Relaxed surfaces of GaNZn2O2 (Cmc21)

Miller indices refer to the conventional cell with roughly a = 3.2 Å, b = 16.8 Å, c = 5.2 Å. A slab's termination, or an adsorbate's site, needn't be the most stable one. Unless it was free, the lattice is the bulk crystal's, which may come from another functional.

A (010) slab (4 Ga, 4 N, 8 O and 8 Zn atoms), relaxed in r2SCAN:
24
Lattice="3.2142 0 0 0 5.2133 0 0 0 28.9347" pbc="T T F"
O 0 3.187 7.017
Zn 0 5.001 7.336
Zn 1.607 2.641 7.94
O 1.607 0.614 8.031
Ga 1.607 0.026 9.921
N 1.607 3.325 9.88
N 0 0.726 10.69
Ga 0 2.651 10.678
O 0 3.222 12.538
Zn 0 0.036 12.557
Zn 1.607 2.591 13.517
O 1.607 0.61 13.568
O 1.607 3.216 15.367
Zn 1.607 5.198 15.418
O 0 0.615 16.397
Zn 0 2.643 16.378
N 0 3.333 18.245
Ga 0 0.044 18.257
Ga 1.607 2.632 19.014
N 1.607 0.718 19.054
O 1.607 3.221 20.903
Zn 1.607 0.034 20.995
Zn 0 2.394 21.599
O 0 0.581 21.918

A (130) slab (8 Ga, 8 N, 16 O and 16 Zn atoms), relaxed in r2SCAN:
48
Lattice="5.2133 0 0 0 9.6902 0 0 0 23.3071" pbc="T T F"
N 0.698 6.398 6.992
O 0.581 0.027 7.074
O 0.624 3.287 7.106
Zn 2.487 3.296 7.349
Ga 2.458 6.406 7.338
Zn 2.405 9.682 7.351
Zn 0.031 8.019 7.756
O 3.214 1.609 7.937
Zn 5.19 1.646 7.852
Ga 0.057 4.885 7.904
O 3.229 8.023 7.905
N 3.352 4.9 8.005
O 0.621 1.685 9.828
N 0.729 4.792 9.768
Ga 2.642 4.81 9.847
O 0.61 8.104 9.8
Zn 2.635 1.684 9.894
Zn 2.568 8.073 9.873
Zn 5.208 0.022 10.679
Ga 0.054 3.284 10.728
Zn 0.057 6.42 10.654
O 3.232 6.417 10.71
O 3.223 9.685 10.717
N 3.345 3.3 10.774
N 0.739 3.192 12.534
O 0.625 0.075 12.597
Ga 2.661 3.208 12.58
O 0.617 6.497 12.59
Zn 2.602 6.47 12.628
Zn 2.664 0.072 12.654
Zn 0.029 4.808 13.413
Zn 5.175 8.109 13.434
Ga 0.035 1.682 13.46
N 3.335 1.7 13.539
O 3.228 4.807 13.48
O 3.217 8.078 13.507
N 0.745 1.592 15.302
Ga 2.663 1.607 15.403
O 0.607 4.883 15.37
O 0.623 8.159 15.402
Zn 2.583 4.846 15.455
Zn 2.637 8.163 15.551
Ga 5.065 0.086 15.969
Zn 5.093 3.196 15.958
Zn 5.011 6.5 15.957
O 3.231 3.205 16.202
O 3.188 6.464 16.233
N 3.305 0.094 16.315

A (190) slab (14 Ga, 14 N, 28 O and 28 Zn atoms), relaxed in r2SCAN:
84
Lattice="5.2133 0 0 0 16.7289 0 0 0 23.7577" pbc="T T F"
O 3.201 4.587 7.004
N 0.72 12.073 6.975
O 3.216 15.784 7.01
O 0.616 0.992 7.068
O 0.647 6.514 7.145
N 3.368 10.231 7.148
Zn 2.452 0.75 7.27
Zn 5.028 4.827 7.253
Zn 2.529 6.329 7.327
Ga 5.18 10.422 7.33
Ga 2.491 11.836 7.258
Zn 5.041 16.03 7.262
Zn 0.028 13.038 8.52
Zn 5.193 1.915 8.636
N 0.736 9.243 8.611
Ga 2.653 9.22 8.587
O 3.222 12.989 8.584
Zn 2.577 14.86 8.588
O 3.218 1.857 8.654
Zn 2.642 3.746 8.685
O 0.613 3.78 8.716
N 3.337 7.442 8.719
Ga 0.045 7.457 8.674
O 0.601 14.915 8.665
N 0.721 6.493 10.224
Zn 0.039 10.204 10.234
O 3.219 10.178 10.218
O 3.205 15.788 10.231
O 0.61 0.985 10.319
Zn 2.643 0.965 10.342
Ga 0.037 4.697 10.334
N 3.326 4.689 10.33
Ga 2.643 6.485 10.257
O 0.602 12.115 10.263
Zn 2.582 12.066 10.268
Zn 5.185 15.83 10.289
N 0.724 3.7 11.82
Ga 2.645 3.706 11.836
Zn 0.044 7.426 11.834
O 3.223 7.423 11.834
O 3.216 13.011 11.844
Ga 0.039 1.907 11.922
N 3.331 1.913 11.938
O 0.61 9.331 11.914
Zn 2.595 9.313 11.89
Zn 5.202 13.029 11.868
O 0.616 14.919 11.924
Zn 2.65 14.916 11.924
N 0.72 0.924 13.428
Ga 2.643 0.916 13.424
Zn 0.036 4.648 13.415
O 3.216 4.628 13.438
Zn 2.578 6.512 13.468
O 0.599 6.554 13.527
O 3.209 10.227 13.495
Zn 5.189 10.276 13.49
Zn 2.645 12.138 13.524
O 0.612 12.164 13.539
N 3.327 15.849 13.533
Ga 0.036 15.857 13.501
O 3.22 1.833 15.042
N 0.731 14.9 15.039
Zn 0.035 1.868 15.072
Zn 2.586 3.698 15.121
O 0.612 3.756 15.104
O 3.208 7.427 15.093
N 3.343 13.099 15.147
Ga 2.652 14.885 15.084
Zn 5.183 7.482 15.169
Zn 2.635 9.303 15.237
O 0.615 9.353 15.174
Ga 0.046 13.121 15.171
Ga 2.573 11.92 16.428
Zn 5.136 16.013 16.431
Zn 2.422 0.786 16.504
Zn 5.058 4.863 16.488
Zn 2.434 6.312 16.496
Ga 5.097 10.506 16.499
N 0.762 12.111 16.609
O 3.254 15.828 16.613
O 3.222 4.621 16.69
O 0.609 6.558 16.748
O 0.595 1.026 16.754
N 3.326 10.269 16.783

A (150) slab (10 Ga, 10 N, 20 O and 20 Zn atoms), relaxed in r2SCAN:
60
Lattice="5.2133 0 0 0 11.6286 0 0 0 25.1996" pbc="T T F"
O 0.637 0.83 7.015
Zn 2.512 0.717 7.245
O 3.197 10.591 7.431
Zn 5.028 10.877 7.61
N 0.705 3.904 7.664
Ga 2.469 3.813 7.994
Ga 0.058 2.22 8.174
N 3.348 2.181 8.259
O 0.597 7.126 8.539
Zn 0.041 5.306 8.788
Zn 2.428 7.017 8.79
O 3.235 5.258 8.927
Zn 2.631 10.232 9.271
O 0.609 10.26 9.298
O 3.219 8.416 9.798
Zn 5.189 8.436 9.763
N 0.722 1.668 9.963
Ga 2.641 1.661 10.031
Ga 0.043 11.612 10.573
N 3.333 11.596 10.576
O 0.61 4.903 10.802
Zn 2.573 4.852 10.858
Zn 0.059 3.053 11.21
O 3.228 3.029 11.254
O 0.617 8.067 11.641
Zn 2.64 8.059 11.676
O 3.219 6.203 12.087
Zn 5.206 6.233 12.068
N 0.73 11.089 12.284
Ga 2.648 11.104 12.303
Ga 0.041 9.408 12.897
N 3.337 9.423 12.915
O 0.612 2.681 13.113
Zn 2.599 2.651 13.131
Zn 0.034 0.825 13.523
O 3.224 0.817 13.559
O 0.621 5.855 13.946
Zn 2.666 5.831 13.99
Zn 5.18 4.032 14.342
O 3.217 3.981 14.398
N 0.727 8.917 14.624
Ga 2.65 8.901 14.627
Ga 0.034 7.223 15.168
N 3.328 7.216 15.236
Zn 2.583 0.448 15.437
O 0.612 0.468 15.402
Zn 0.025 10.28 15.929
O 3.216 10.253 15.902
O 0.628 3.626 16.272
Zn 5.035 1.867 16.409
Zn 2.648 3.578 16.411
O 3.204 1.758 16.66
N 0.742 6.703 16.941
Ga 2.665 6.664 17.026
Ga 5.075 5.071 17.206
N 3.312 4.98 17.536
Zn 2.421 9.636 17.59
O 0.59 9.922 17.769
Zn 5.119 8.167 17.954
O 3.243 8.054 18.185

A (010) slab (6 Ga, 6 N, 12 O and 12 Zn atoms), relaxed in r2SCAN with the first 16 atoms held:
36
Lattice="3.2142 0 0 0 5.2133 0 0 0 37.3405" pbc="T T F"
Zn 1.607 2.571 13.522
O 1.607 0.587 13.559
O 1.607 3.193 15.376
Zn 1.607 5.178 15.412
O 0 0.591 16.408
Zn 0 2.629 16.407
Ga 0 0.02 18.255
N 0 3.31 18.277
N 1.607 0.704 19.063
Ga 1.607 2.627 19.085
Zn 1.607 0.022 20.934
O 1.607 3.197 20.933
Zn 0 2.571 21.928
O 0 0.587 21.965
O 0 3.193 23.781
Zn 0 5.178 23.818
O 0 3.166 7.017
Zn 0 4.98 7.333
Zn 1.607 2.62 7.941
O 1.607 0.593 8.028
Ga 1.607 0.004 9.918
N 1.607 3.303 9.881
N 0 0.705 10.686
Ga 0 2.629 10.679
O 0 3.199 12.54
Zn 0 0.012 12.551
O 1.607 0.592 24.8
Zn 1.607 2.618 24.789
Ga 1.607 0.022 26.661
N 1.607 3.311 26.655
Ga 0 2.611 27.423
N 0 0.697 27.459
O 0 3.199 29.312
Zn 0 0.013 29.4
Zn 1.607 2.373 30.007
O 1.607 0.559 30.323
